Relaxed structures from a DFT study of gaseous CH2=C=CH2; name: allene

They can include metastable forms and fragments. An ion may have rearranged or come apart. Learned potentials proposed many of the starting structures.

The neutral form of the molecule with SMILES C=C=C (3 C and 4 H atoms, singlet), relaxed in ωB97X-D3(BJ):
7
pbc="F F F"
C 1.018 0.562 0.586
C 0 0 0
C -1.018 -0.561 -0.587
H 1.07 0.631 1.668
H 1.838 0.973 0.008
H -1.019 -1.624 -0.805
H -1.889 0.02 -0.87

The cation of the molecule with SMILES C=C=C (3 C and 4 H atoms, charge +1, doublet), relaxed in ωB97X-D3(BJ):
7
pbc="F F F"
C 1.008 0.594 0.597
C 0 0 0
C -1.007 -0.594 -0.597
H 1.235 0.386 1.644
H 1.634 1.306 0.055
H -1.133 -1.677 -0.531
H -1.736 -0.015 -1.168
